Relaxed structures from a DFT study of a vacancy of W beside a vacancy of S in free-standing monolayer 2H-WS2

They can include metastable forms and reference structures, such as a clean host or a free molecule. Learned potentials proposed many of the starting structures, and made any amorphous part.

A slab (S71W35, charge +2, net moment 2 μB), relaxed in r2SCAN+rVV10:
106
Lattice="19.0199 0 0 -9.5099 16.4717 0 0 0 19" pbc="T T F"
S 6.316 1.845 7.942
S 9.51 1.839 7.938
S 12.703 1.845 7.942
S -1.583 4.586 7.908
S 1.582 4.586 7.908
S 4.753 4.579 7.938
S 7.923 4.578 7.939
S 11.096 4.578 7.939
S 14.267 4.579 7.938
S -3.174 7.329 7.934
S 0 7.321 7.944
S 3.173 7.329 7.934
S 6.342 7.322 7.936
S 9.51 7.321 7.937
S 12.677 7.322 7.936
S -4.748 10.059 7.935
S -1.582 10.067 7.935
S 1.582 10.067 7.935
S 4.748 10.059 7.935
S 7.929 10.067 7.936
S 11.091 10.067 7.936
S -6.296 12.78 7.923
S -3.156 12.808 7.935
S 0 12.814 7.936
S 3.155 12.808 7.935
S 6.296 12.78 7.923
S -4.732 15.547 7.931
S 4.731 15.547 7.931
S -1.582 15.565 7.938
S 1.581 15.565 7.938
S 3.08 1.825 7.96
S 15.94 1.825 7.96
S 9.51 12.85 7.96
S -7.889 15.511 7.979
S 7.888 15.511 7.978
W 6.342 0.013 9.5
W 9.51 0.008 9.501
W 12.678 0.013 9.501
S -0.001 1.183 9.496
W 4.715 2.75 9.5
W 7.921 2.749 9.501
W 11.098 2.749 9.501
W 14.304 2.75 9.5
W -1.535 2.866 9.5
W 1.534 2.866 9.5
W -3.178 5.504 9.5
W 0 5.469 9.5
W 3.178 5.504 9.5
W 6.336 5.496 9.501
W 9.51 5.492 9.501
W 12.683 5.496 9.501
W -1.588 8.242 9.5
W 1.587 8.242 9.5
W 4.756 8.234 9.5
W 7.927 8.237 9.5
W 11.093 8.237 9.5
W 14.263 8.234 9.5
W -3.166 10.979 9.5
W 0 10.981 9.5
W 3.165 10.979 9.5
W 6.333 10.966 9.5
W 9.51 10.991 9.5
W 12.686 10.966 9.5
W -7.839 13.705 9.499
W -4.739 13.716 9.5
W -1.577 13.731 9.501
W 1.577 13.731 9.501
W 4.738 13.715 9.5
W 7.839 13.705 9.499
W -6.308 16.436 9.5
W 6.308 16.436 9.5
S 3.079 1.825 11.04
S 15.941 1.825 11.04
S 9.51 12.851 11.038
S -7.889 15.512 11.02
S 7.889 15.512 11.019
S 6.316 1.845 11.059
S 9.51 1.839 11.064
S 12.704 1.845 11.059
S -1.582 4.586 11.092
S 1.582 4.586 11.092
S 4.752 4.579 11.062
S 7.923 4.578 11.062
S 11.096 4.578 11.062
S 14.267 4.579 11.062
S -3.174 7.33 11.066
S 0 7.321 11.056
S 3.173 7.329 11.066
S 6.342 7.322 11.065
S 9.51 7.321 11.065
S 12.677 7.322 11.065
S -4.748 10.059 11.065
S -1.582 10.067 11.065
S 1.582 10.067 11.065
S 4.748 10.059 11.065
S 7.929 10.068 11.064
S 11.09 10.068 11.064
S -6.297 12.781 11.077
S -3.156 12.808 11.065
S 0 12.813 11.065
S 3.156 12.807 11.065
S 6.297 12.781 11.077
S -4.732 15.547 11.07
S 4.732 15.547 11.069
S -1.582 15.564 11.063
S 1.582 15.564 11.063

A slab (S71W35, charge +2), relaxed in r2SCAN+rVV10:
106
Lattice="19.0199 0 0 -9.5099 16.4717 0 0 0 19" pbc="T T F"
S 6.345 1.843 7.902
S 9.526 1.839 7.939
S 3.103 1.852 7.856
S 1.573 4.606 7.879
S 4.764 4.595 7.904
S 7.935 4.584 7.926
S -3.176 7.314 7.947
S -0.008 7.313 7.947
S 3.175 7.343 7.92
S 6.347 7.336 7.927
S 9.51 7.325 7.936
S 12.677 7.316 7.942
S -4.745 10.047 7.925
S -1.578 10.057 7.933
S 1.586 10.068 7.938
S 4.752 10.072 7.946
S 7.921 10.078 7.945
S 11.082 10.066 7.927
S -6.302 12.771 7.886
S -3.141 12.794 7.91
S 0.012 12.809 7.938
S -7.822 15.509 7.855
S -4.674 15.537 7.872
S -1.561 15.559 7.923
S 12.714 1.845 7.977
S -1.603 4.559 7.95
S 11.104 4.578 7.951
S 14.267 4.564 7.98
S 3.17 12.815 7.958
S 6.298 12.797 7.97
S 9.487 12.856 7.96
S 1.598 15.563 7.955
S 4.783 15.56 8.002
S 15.937 1.805 8.05
S 7.941 15.527 8.071
W 4.725 2.744 9.44
W 1.579 2.851 9.431
W -6.316 16.423 9.358
W 6.35 0.016 9.469
W 9.509 0.006 9.501
W 12.668 0.016 9.533
S -0.001 1.217 9.498
W 11.097 2.75 9.518
W 7.921 2.75 9.484
W -0.001 5.459 9.501
W 3.18 5.505 9.468
W 6.342 5.5 9.48
W 9.509 5.496 9.501
W 12.676 5.5 9.522
W 15.838 5.505 9.533
W -1.59 8.237 9.506
W 1.589 8.237 9.496
W 4.756 8.235 9.497
W 7.926 8.242 9.501
W 11.092 8.242 9.5
W 14.262 8.235 9.504
W -3.165 10.976 9.489
W -0.001 10.976 9.501
W 3.163 10.976 9.513
W 6.333 10.967 9.522
W 9.509 10.998 9.5
W 12.685 10.967 9.478
W -7.848 13.72 9.463
W -4.736 13.715 9.454
W -1.58 13.726 9.487
W 1.578 13.726 9.515
W 4.734 13.715 9.547
W 7.846 13.72 9.536
W 14.293 2.744 9.561
W -1.581 2.851 9.57
W 6.314 16.423 9.643
S -7.943 15.527 10.929
S 3.081 1.804 10.95
S 6.304 1.845 11.025
S 4.752 4.563 11.022
S -6.301 12.798 11.03
S -3.172 12.815 11.043
S 9.532 12.856 11.039
S -4.786 15.56 10.999
S -1.6 15.563 11.047
S 9.492 1.839 11.063
S 12.673 1.843 11.1
S 15.915 1.851 11.145
S -1.575 4.606 11.123
S 1.601 4.559 11.051
S 7.914 4.578 11.051
S 11.083 4.584 11.076
S 14.254 4.595 11.098
S -3.176 7.343 11.082
S 0.006 7.313 11.056
S 3.175 7.314 11.055
S 6.341 7.316 11.059
S 9.508 7.325 11.065
S 12.671 7.336 11.074
S 4.744 10.047 11.076
S -4.754 10.072 11.055
S -1.588 10.069 11.064
S 1.577 10.057 11.069
S 7.937 10.067 11.073
S 11.097 10.078 11.055
S -0.014 12.809 11.064
S 3.139 12.794 11.091
S 6.301 12.772 11.114
S 4.672 15.537 11.129
S 7.821 15.51 11.143
S 1.559 15.559 11.079

A slab (S71W35, charge +2, net moment 4 μB), relaxed in r2SCAN+rVV10:
106
Lattice="19.0199 0 0 -9.5099 16.4717 0 0 0 19" pbc="T T F"
S 3.171 1.831 7.929
S 15.848 1.831 7.927
S -1.609 4.571 7.92
S 1.608 4.571 7.92
S -1.582 10.056 7.949
S 1.581 10.056 7.948
S 7.926 10.068 7.946
S 11.093 10.068 7.946
S -6.284 12.771 7.912
S -3.149 12.799 7.941
S 0 12.805 7.947
S 3.148 12.799 7.94
S 6.283 12.771 7.911
S 9.51 12.844 7.933
S -7.854 15.492 7.918
S -4.714 15.544 7.919
S 4.713 15.544 7.918
S 7.851 15.492 7.916
S -1.574 15.559 7.948
S 1.573 15.559 7.947
S 6.345 1.844 7.953
S 9.509 1.839 7.96
S 12.673 1.844 7.953
S 4.764 4.583 7.963
S 7.927 4.583 7.967
S 11.091 4.583 7.967
S 14.254 4.583 7.963
S -3.178 7.319 7.955
S -0.001 7.309 7.954
S 3.177 7.318 7.955
S 6.345 7.322 7.961
S 9.51 7.325 7.965
S 12.674 7.322 7.961
S -4.747 10.052 7.951
S 4.746 10.052 7.95
S 0 1.471 8.644
W 6.349 0.004 9.505
W 9.509 0.004 9.517
W 12.67 0.004 9.505
W 4.755 2.746 9.516
W 14.263 2.746 9.515
W 1.625 2.809 9.475
W 7.927 2.75 9.524
W 11.092 2.75 9.524
W 17.394 2.809 9.474
W -3.172 5.496 9.523
W -0.001 5.461 9.501
W 3.171 5.496 9.523
W 6.341 5.497 9.527
W 9.509 5.496 9.529
W 12.678 5.497 9.527
W -1.587 8.229 9.513
W 1.587 8.229 9.513
W 4.758 8.232 9.52
W 7.926 8.247 9.521
W 11.093 8.247 9.521
W 14.261 8.232 9.521
W -6.334 10.974 9.506
W -3.163 10.975 9.511
W 0 10.974 9.511
W 3.163 10.975 9.51
W 6.333 10.974 9.505
W 9.509 11.003 9.498
W -7.84 13.722 9.462
W -4.735 13.716 9.495
W -1.578 13.725 9.509
W 1.577 13.725 9.509
W 4.735 13.716 9.494
W 7.839 13.722 9.462
W -6.294 16.456 9.476
W 6.293 16.457 9.474
S -7.929 15.573 10.943
S 7.932 15.575 10.938
S 15.902 1.816 11.05
S 9.509 12.885 11.008
S 3.116 1.816 11.051
S 6.334 1.829 11.076
S 9.509 1.83 11.084
S 12.685 1.829 11.076
S -1.571 4.56 11.081
S 1.57 4.561 11.082
S 4.755 4.575 11.081
S 7.925 4.579 11.089
S 11.093 4.579 11.089
S 14.264 4.575 11.08
S -3.17 7.322 11.081
S 0 7.301 11.062
S 3.169 7.322 11.081
S 6.344 7.33 11.087
S 9.509 7.333 11.085
S 12.675 7.33 11.087
S -4.751 10.068 11.075
S -1.582 10.06 11.075
S 1.582 10.06 11.075
S 4.751 10.068 11.074
S 7.932 10.089 11.071
S 11.087 10.089 11.072
S -6.314 12.809 11.065
S -3.162 12.808 11.07
S 0 12.807 11.073
S 3.161 12.808 11.07
S 6.312 12.809 11.064
S -4.742 15.547 11.062
S 4.742 15.547 11.061
S -1.585 15.555 11.073
S 1.584 15.555 11.073

A slab (S71W35), relaxed in r2SCAN+rVV10:
106
Lattice="19.0199 0 0 -9.5099 16.4717 0 0 0 19" pbc="T T F"
S 6.32 1.843 7.941
S 9.51 1.841 7.942
S 12.7 1.842 7.942
S -1.573 4.564 7.91
S 1.573 4.565 7.909
S 4.751 4.577 7.94
S 7.924 4.582 7.94
S 11.097 4.582 7.941
S 14.27 4.576 7.94
S -3.168 7.318 7.936
S 0 7.309 7.941
S 3.169 7.318 7.936
S 6.343 7.326 7.939
S 9.51 7.331 7.94
S 12.677 7.326 7.938
S -4.742 10.056 7.937
S -1.579 10.057 7.936
S 1.579 10.057 7.937
S 4.742 10.056 7.938
S 7.93 10.086 7.94
S 11.089 10.086 7.939
S -6.292 12.787 7.934
S -3.147 12.801 7.933
S 0 12.805 7.937
S 3.148 12.801 7.935
S 6.292 12.787 7.935
S -7.831 15.522 7.936
S -4.709 15.548 7.934
S 4.71 15.548 7.936
S 7.834 15.522 7.941
S -1.574 15.559 7.936
S 1.574 15.558 7.937
S 3.081 1.824 7.965
S 15.94 1.823 7.967
S 9.51 12.893 7.971
W 6.36 0.004 9.501
W 9.51 0.005 9.502
W 12.66 0.004 9.501
S 0 1.105 9.497
W -1.496 2.832 9.5
W 1.497 2.832 9.499
W 4.723 2.753 9.5
W 7.917 2.752 9.502
W 11.103 2.752 9.502
W 14.297 2.753 9.501
W -3.166 5.492 9.501
W 0 5.465 9.5
W 3.166 5.492 9.501
W 6.337 5.496 9.501
W 9.51 5.499 9.502
W 12.683 5.496 9.502
W -4.75 8.231 9.501
W -1.585 8.23 9.501
W 1.586 8.23 9.501
W 4.751 8.231 9.501
W 7.926 8.25 9.501
W 11.094 8.25 9.501
W -6.325 10.968 9.5
W -3.157 10.973 9.501
W 0 10.973 9.502
W 3.157 10.973 9.502
W 6.326 10.968 9.501
W 9.51 11.02 9.5
W -4.721 13.714 9.499
W -1.575 13.724 9.501
W 1.575 13.724 9.502
W 4.721 13.714 9.501
W -7.832 13.761 9.499
W 7.832 13.76 9.5
W -6.302 16.436 9.497
W 6.302 16.436 9.501
S 3.079 1.823 11.032
S 15.941 1.823 11.034
S 9.51 12.894 11.028
S 6.319 1.842 11.06
S 9.51 1.841 11.062
S 12.701 1.842 11.061
S -1.572 4.563 11.091
S 1.573 4.563 11.09
S 4.75 4.576 11.062
S 7.923 4.582 11.063
S 11.097 4.582 11.063
S 14.27 4.576 11.062
S -3.168 7.318 11.066
S 0 7.309 11.06
S 3.168 7.318 11.066
S 6.343 7.326 11.064
S 9.51 7.332 11.063
S 12.678 7.327 11.064
S -4.743 10.056 11.064
S -1.58 10.057 11.066
S 1.579 10.057 11.067
S 4.743 10.056 11.065
S 7.931 10.086 11.062
S 11.089 10.087 11.061
S -6.292 12.788 11.064
S -3.149 12.801 11.067
S 0 12.805 11.066
S 3.148 12.801 11.069
S 6.293 12.787 11.066
S -7.835 15.522 11.056
S -4.712 15.549 11.064
S 4.711 15.548 11.066
S 7.832 15.522 11.061
S -1.575 15.559 11.066
S 1.574 15.559 11.067

A slab (S71W35, net moment 2 μB), relaxed in r2SCAN+rVV10:
106
Lattice="19.0199 0 0 -9.5099 16.4717 0 0 0 19" pbc="T T F"
S 3.124 1.824 7.88
S 6.343 1.831 7.874
S 9.515 1.832 7.879
S 12.691 1.83 7.892
S 15.912 1.799 7.936
S -1.572 4.547 7.883
S 1.569 4.566 7.862
S 4.761 4.581 7.869
S 7.931 4.583 7.871
S 11.096 4.58 7.878
S 14.266 4.568 7.888
S -3.169 7.312 7.879
S -0.002 7.297 7.892
S 3.169 7.322 7.873
S 6.347 7.337 7.878
S 9.51 7.34 7.882
S 12.675 7.33 7.88
S -4.748 10.06 7.884
S -1.581 10.051 7.884
S 1.58 10.053 7.886
S 4.748 10.065 7.892
S 7.934 10.102 7.904
S 11.079 10.1 7.898
S -6.318 12.81 7.902
S -3.153 12.799 7.883
S 0.001 12.8 7.887
S 3.157 12.802 7.897
S 6.31 12.806 7.927
S -4.707 15.544 7.888
S 4.733 15.547 7.925
S -1.573 15.551 7.882
S 1.58 15.551 7.89
S 9.502 12.918 7.983
S -7.867 15.573 7.955
S 7.899 15.56 8.015
W 6.364 0.004 9.448
W 9.509 0.001 9.447
W 4.754 2.748 9.429
W 7.927 2.752 9.436
W 11.097 2.75 9.444
W 3.173 5.493 9.427
W 6.345 5.499 9.432
W 9.511 5.501 9.438
W 12.678 5.497 9.441
W 15.849 5.489 9.443
W -4.752 8.229 9.443
W -1.586 8.221 9.448
W 1.585 8.222 9.446
W 4.751 8.23 9.444
W 7.927 8.252 9.449
W 11.094 8.252 9.447
W -3.159 10.969 9.448
W -0.002 10.967 9.45
W -1.576 13.719 9.449
W -6.293 16.448 9.438
W 12.654 0.002 9.463
W 14.272 2.743 9.46
W -1.603 2.792 9.495
W 1.611 2.799 9.457
W 0.002 5.457 9.453
W -6.328 10.971 9.454
W 3.155 10.968 9.456
W 6.324 10.967 9.469
W 9.509 11.022 9.478
W -4.722 13.713 9.456
W 1.573 13.718 9.456
W 4.717 13.709 9.483
W -7.836 13.762 9.515
W 7.828 13.764 9.53
W 6.297 16.437 9.521
S 0.018 1.409 10.278
S 3.162 1.82 10.997
S 6.339 1.846 11.001
S 9.507 1.84 11.004
S 12.674 1.844 11.019
S 15.86 1.827 11.05
S -1.599 4.563 11.041
S 1.61 4.555 11.023
S 4.762 4.577 10.989
S 7.927 4.584 10.997
S 11.092 4.584 11.002
S 14.258 4.583 11.008
S -3.173 7.313 11.011
S 0.001 7.3 11.007
S 3.172 7.307 11.005
S 6.344 7.321 11.003
S 9.511 7.328 11.005
S 12.677 7.325 11.006
S -1.582 10.049 11.013
S 1.575 10.046 11.015
S 4.736 10.043 11.019
S -4.742 10.05 11.011
S 7.927 10.074 11.026
S 11.097 10.078 11.02
S -6.273 12.772 11.034
S -3.147 12.796 11.017
S -0.005 12.797 11.016
S 3.134 12.789 11.032
S 9.513 12.872 11.041
S 4.681 15.54 11.05
S -4.717 15.55 11.016
S -1.575 15.555 11.012
S 1.563 15.553 11.02
S 6.27 12.764 11.057
S -7.822 15.492 11.059
S 7.762 15.478 11.138

A slab (S71W35, net moment 4 μB), relaxed in r2SCAN+rVV10:
106
Lattice="19.0199 0 0 -9.5099 16.4717 0 0 0 19" pbc="T T F"
S 6.313 1.827 7.924
S 9.51 1.828 7.915
S 12.706 1.827 7.925
S -1.562 4.585 7.922
S 1.561 4.585 7.922
S 4.741 4.566 7.919
S 7.92 4.569 7.908
S 11.099 4.569 7.908
S 14.278 4.566 7.919
S -3.167 7.33 7.912
S 0 7.324 7.93
S 3.166 7.33 7.912
S 6.337 7.319 7.907
S 9.51 7.319 7.906
S 12.682 7.319 7.907
S -4.753 10.07 7.916
S -1.583 10.071 7.919
S 1.583 10.071 7.919
S 4.752 10.07 7.916
S 7.926 10.07 7.919
S 11.093 10.07 7.919
S -6.335 12.814 7.933
S -3.17 12.815 7.925
S 0 12.817 7.922
S 3.169 12.815 7.925
S 6.335 12.815 7.933
S -4.767 15.553 7.944
S -1.591 15.56 7.926
S 1.591 15.56 7.926
S 4.767 15.553 7.945
S 3.064 1.815 7.977
S 15.955 1.815 7.977
S 9.51 12.835 7.96
S -7.982 15.592 8.062
S 7.981 15.592 8.062
W 6.336 0.004 9.494
W 9.51 0.003 9.482
W 12.684 0.004 9.494
W 4.728 2.741 9.489
W 7.918 2.743 9.475
W 11.102 2.743 9.475
W 14.291 2.741 9.49
W -3.171 5.507 9.478
W 0 5.497 9.503
W 3.17 5.507 9.478
W 6.335 5.488 9.47
W 9.51 5.487 9.467
W 12.684 5.488 9.47
W -4.755 8.237 9.474
W -1.588 8.244 9.484
W 1.587 8.244 9.484
W 4.755 8.237 9.474
W 7.924 8.231 9.471
W 11.096 8.231 9.472
W -6.335 10.971 9.486
W -3.168 10.981 9.483
W 0 10.985 9.484
W 3.167 10.981 9.483
W 6.334 10.971 9.486
W 9.51 10.977 9.491
W -7.899 13.7 9.528
W -4.748 13.72 9.5
W -1.584 13.728 9.487
W 1.583 13.728 9.487
W 4.747 13.72 9.5
W 7.899 13.7 9.529
W -6.342 16.432 9.531
W 6.342 16.432 9.532
W -1.576 2.851 9.552
W 1.576 2.851 9.551
S 0 1.611 10.619
S 6.329 1.842 11.047
S 9.51 1.837 11.038
S 12.69 1.842 11.047
S 4.755 4.579 11.039
S 7.924 4.576 11.031
S 11.095 4.576 11.031
S 14.264 4.579 11.039
S -3.178 7.333 11.044
S 3.178 7.333 11.044
S 6.341 7.316 11.033
S 9.51 7.313 11.031
S 12.679 7.316 11.034
S -4.751 10.058 11.044
S -1.584 10.071 11.047
S 1.584 10.071 11.047
S 4.75 10.057 11.044
S 7.922 10.051 11.044
S 11.097 10.051 11.044
S 0 12.813 11.049
S -1.581 15.561 11.049
S 1.58 15.561 11.049
S 3.141 1.821 11.074
S 15.878 1.821 11.075
S -1.611 4.616 11.094
S 1.61 4.615 11.093
S 0 7.341 11.051
S -6.311 12.778 11.073
S -3.159 12.804 11.054
S 3.158 12.804 11.054
S 6.31 12.778 11.073
S 9.51 12.793 11.071
S -7.897 15.493 11.091
S -4.735 15.541 11.075
S 4.735 15.541 11.075
S 7.896 15.492 11.092

A slab (S71W35, charge +1, net moment 1 μB), relaxed in r2SCAN+rVV10:
106
Lattice="19.0199 0 0 -9.5099 16.4717 0 0 0 19" pbc="T T F"
S 6.319 1.842 7.937
S 9.511 1.839 7.937
S 12.704 1.842 7.943
S -1.579 4.579 7.908
S 1.576 4.582 7.903
S 4.751 4.58 7.934
S 7.924 4.578 7.935
S 11.098 4.577 7.937
S 14.269 4.578 7.94
S -3.171 7.325 7.935
S -0.001 7.318 7.94
S 3.17 7.327 7.932
S 6.341 7.322 7.933
S 9.51 7.322 7.936
S 12.679 7.32 7.935
S -4.746 10.057 7.934
S -1.581 10.065 7.933
S 1.581 10.066 7.933
S 4.746 10.059 7.935
S 7.928 10.07 7.936
S 11.091 10.069 7.936
S -6.295 12.782 7.921
S -3.153 12.807 7.931
S 0.001 12.813 7.934
S 3.155 12.808 7.935
S 6.294 12.784 7.927
S -4.731 15.549 7.925
S -1.58 15.564 7.933
S 1.583 15.564 7.936
S 4.735 15.55 7.934
S 3.08 1.831 7.959
S 15.939 1.829 7.97
S 9.508 12.855 7.964
S -7.886 15.515 7.977
S 7.889 15.517 7.988
W 6.344 0.006 9.497
W 9.51 0.008 9.499
W 12.675 0.006 9.503
S 0 1.159 9.501
W 7.917 2.749 9.497
W 11.103 2.749 9.5
W 4.723 2.756 9.495
W 14.297 2.756 9.504
W -1.515 2.859 9.505
W 1.514 2.859 9.497
W -3.17 5.501 9.502
W 0 5.473 9.5
W 3.17 5.501 9.497
W 6.338 5.494 9.497
W 9.51 5.492 9.499
W 12.682 5.493 9.501
W -4.754 8.233 9.499
W -1.587 8.238 9.499
W 1.587 8.239 9.498
W 4.754 8.233 9.498
W 7.924 8.238 9.499
W 11.095 8.238 9.499
W -6.333 10.966 9.498
W -3.162 10.977 9.498
W 0 10.981 9.498
W 3.161 10.977 9.5
W 6.333 10.966 9.5
W 9.51 10.994 9.5
W -7.836 13.711 9.498
W -4.735 13.717 9.496
W -1.579 13.731 9.497
W 1.578 13.731 9.5
W 4.735 13.717 9.503
W 7.836 13.711 9.503
W -6.308 16.446 9.495
W 6.308 16.446 9.509
S 3.082 1.83 11.032
S 15.938 1.833 11.043
S 9.511 12.854 11.036
S -7.889 15.517 11.015
S 7.884 15.515 11.026
S 6.317 1.842 11.056
S 9.508 1.839 11.061
S 12.7 1.842 11.062
S -1.577 4.583 11.097
S 1.579 4.581 11.092
S 4.751 4.579 11.058
S 7.922 4.577 11.06
S 11.095 4.578 11.063
S 14.268 4.58 11.065
S -3.171 7.328 11.066
S 0 7.319 11.059
S 3.171 7.326 11.063
S 6.341 7.32 11.062
S 9.509 7.321 11.061
S 12.678 7.322 11.065
S -4.746 10.059 11.062
S -1.581 10.066 11.064
S 1.58 10.065 11.064
S 4.746 10.057 11.063
S 7.929 10.068 11.063
S 11.092 10.069 11.062
S -6.294 12.783 11.073
S -3.154 12.808 11.063
S -0.001 12.813 11.063
S 3.152 12.806 11.067
S 6.294 12.781 11.078
S -4.733 15.549 11.067
S 4.728 15.548 11.075
S -1.582 15.563 11.061
S 1.579 15.563 11.065

A slab (S71W35, charge +1, net moment 3 μB), relaxed in r2SCAN+rVV10:
106
Lattice="19.0199 0 0 -9.5099 16.4717 0 0 0 19" pbc="T T F"
S 3.165 1.827 7.92
S 6.34 1.845 7.949
S 12.679 1.845 7.949
S 15.855 1.827 7.921
S -1.611 4.585 7.912
S 1.611 4.585 7.911
S -3.177 7.321 7.95
S 0 7.317 7.947
S 3.176 7.321 7.95
S -4.746 10.051 7.948
S -1.582 10.059 7.945
S 1.581 10.059 7.946
S 4.746 10.051 7.949
S 7.925 10.062 7.945
S 11.093 10.062 7.945
S -6.285 12.769 7.914
S -3.149 12.799 7.938
S 0 12.807 7.944
S 3.149 12.799 7.939
S 6.284 12.768 7.915
S 9.51 12.838 7.934
S -7.859 15.487 7.913
S -4.717 15.543 7.919
S 4.717 15.543 7.92
S 7.859 15.487 7.915
S -1.575 15.559 7.944
S 1.574 15.559 7.944
S 9.51 1.84 7.955
S 4.763 4.583 7.956
S 7.927 4.581 7.962
S 11.092 4.581 7.962
S 14.256 4.583 7.956
S 6.344 7.32 7.958
S 9.51 7.32 7.96
S 12.676 7.319 7.958
S 0 1.536 8.484
W 6.348 0.005 9.502
W 9.51 0.005 9.513
W 12.671 0.005 9.502
W 4.743 2.747 9.51
W 7.924 2.748 9.521
W 11.096 2.748 9.521
W 14.276 2.747 9.51
W -1.605 2.819 9.46
W 1.605 2.82 9.459
W -3.174 5.497 9.519
W 0 5.471 9.497
W 3.174 5.497 9.519
W 6.341 5.494 9.525
W 9.51 5.494 9.527
W 12.678 5.494 9.525
W -1.587 8.231 9.511
W 1.586 8.231 9.511
W 4.755 8.232 9.519
W 7.925 8.241 9.52
W 11.094 8.241 9.52
W 14.265 8.231 9.519
W -6.334 10.969 9.505
W -3.163 10.974 9.51
W 0 10.976 9.51
W 3.162 10.974 9.51
W 6.334 10.969 9.506
W 9.51 10.999 9.498
W -7.841 13.72 9.463
W -4.736 13.716 9.494
W -1.579 13.726 9.507
W 1.578 13.726 9.507
W 4.735 13.716 9.494
W 7.84 13.72 9.463
W -6.307 16.454 9.468
W 6.306 16.453 9.47
S -7.94 15.572 10.942
S 7.937 15.572 10.944
S 3.098 1.817 11.038
S 15.92 1.818 11.039
S 9.51 12.878 11.009
S 6.327 1.83 11.074
S 9.51 1.831 11.083
S 12.692 1.83 11.074
S -1.567 4.565 11.075
S 1.567 4.565 11.075
S 4.752 4.573 11.079
S 7.924 4.576 11.088
S 11.095 4.576 11.089
S 14.267 4.573 11.08
S -3.168 7.322 11.083
S 0 7.306 11.064
S 3.167 7.322 11.083
S 6.342 7.326 11.087
S 9.51 7.328 11.086
S 12.678 7.326 11.087
S -4.75 10.065 11.076
S -1.582 10.06 11.075
S 1.581 10.06 11.075
S 4.749 10.065 11.076
S 7.932 10.083 11.072
S 11.087 10.083 11.072
S -6.313 12.805 11.064
S -3.161 12.808 11.07
S 0 12.809 11.073
S 3.16 12.808 11.07
S 6.312 12.805 11.065
S -4.746 15.551 11.056
S -1.585 15.557 11.072
S 1.584 15.557 11.072
S 4.745 15.55 11.056

A slab (S71W35, charge +1, net moment 1 μB), relaxed in HSE06:
106
Lattice="18.9535 0 0 -9.4768 16.4142 0 0 0 19" pbc="T T F"
S 6.295 1.836 7.947
S 9.476 1.833 7.945
S 12.658 1.836 7.946
S -1.569 4.566 7.908
S 1.571 4.57 7.907
S 4.734 4.564 7.944
S 7.895 4.562 7.945
S 11.058 4.562 7.944
S 14.22 4.562 7.943
S -3.158 7.299 7.941
S 0 7.298 7.945
S 3.159 7.301 7.942
S 6.318 7.295 7.943
S 9.477 7.295 7.945
S 12.635 7.295 7.942
S -4.728 10.021 7.942
S -1.575 10.031 7.942
S 1.575 10.031 7.942
S 4.728 10.021 7.944
S 7.9 10.033 7.944
S 11.053 10.032 7.943
S -6.268 12.735 7.927
S 6.268 12.735 7.929
S -3.141 12.762 7.941
S 0 12.768 7.942
S 3.141 12.762 7.941
S -4.714 15.493 7.934
S -1.576 15.51 7.943
S 1.575 15.509 7.943
S 4.717 15.494 7.935
S 3.069 1.827 7.969
S 15.885 1.824 7.972
S 9.477 12.808 7.97
S -7.857 15.457 7.981
S 7.864 15.457 7.99
W 6.32 0.006 9.502
W 9.476 0.009 9.502
W 12.633 0.005 9.501
S 0 1.142 9.496
W 4.705 2.748 9.501
W 7.889 2.74 9.502
W 11.064 2.74 9.502
W 14.248 2.748 9.501
W -1.491 2.854 9.5
W 1.489 2.857 9.498
W -3.156 5.478 9.501
W 0 5.461 9.501
W 3.157 5.48 9.502
W 6.315 5.474 9.503
W 9.477 5.472 9.503
W 12.639 5.473 9.502
W -4.736 8.202 9.502
W -1.58 8.21 9.502
W 1.58 8.21 9.503
W 4.736 8.203 9.503
W 7.897 8.209 9.503
W 11.057 8.208 9.502
W -6.309 10.927 9.501
W -3.15 10.939 9.502
W 0 10.944 9.503
W 3.15 10.939 9.503
W 6.309 10.927 9.503
W 9.477 10.953 9.502
W -7.803 13.66 9.499
W -4.718 13.668 9.501
W -1.573 13.683 9.502
W 1.572 13.683 9.502
W 4.718 13.668 9.502
W 7.803 13.659 9.5
W -6.288 16.39 9.495
W 6.287 16.39 9.502
S 3.065 1.824 11.027
S 15.886 1.825 11.031
S 9.477 12.81 11.03
S -7.868 15.46 11.006
S 7.859 15.458 11.014
S 6.294 1.836 11.056
S 9.477 1.833 11.059
S 12.659 1.836 11.056
S -1.568 4.566 11.093
S 1.57 4.567 11.093
S 4.733 4.562 11.06
S 7.895 4.561 11.061
S 11.059 4.561 11.06
S 14.221 4.562 11.059
S -3.158 7.298 11.062
S 0 7.296 11.059
S 3.158 7.299 11.064
S 6.318 7.295 11.063
S 9.477 7.295 11.061
S 12.636 7.295 11.062
S -4.729 10.021 11.061
S -1.576 10.03 11.063
S 1.575 10.031 11.064
S 4.729 10.022 11.063
S 7.901 10.033 11.061
S 11.054 10.033 11.06
S -6.27 12.737 11.073
S 6.269 12.737 11.075
S -3.143 12.763 11.063
S 0 12.769 11.063
S 3.142 12.763 11.064
S -4.72 15.495 11.065
S -1.577 15.51 11.061
S 1.576 15.51 11.061
S 4.715 15.494 11.067
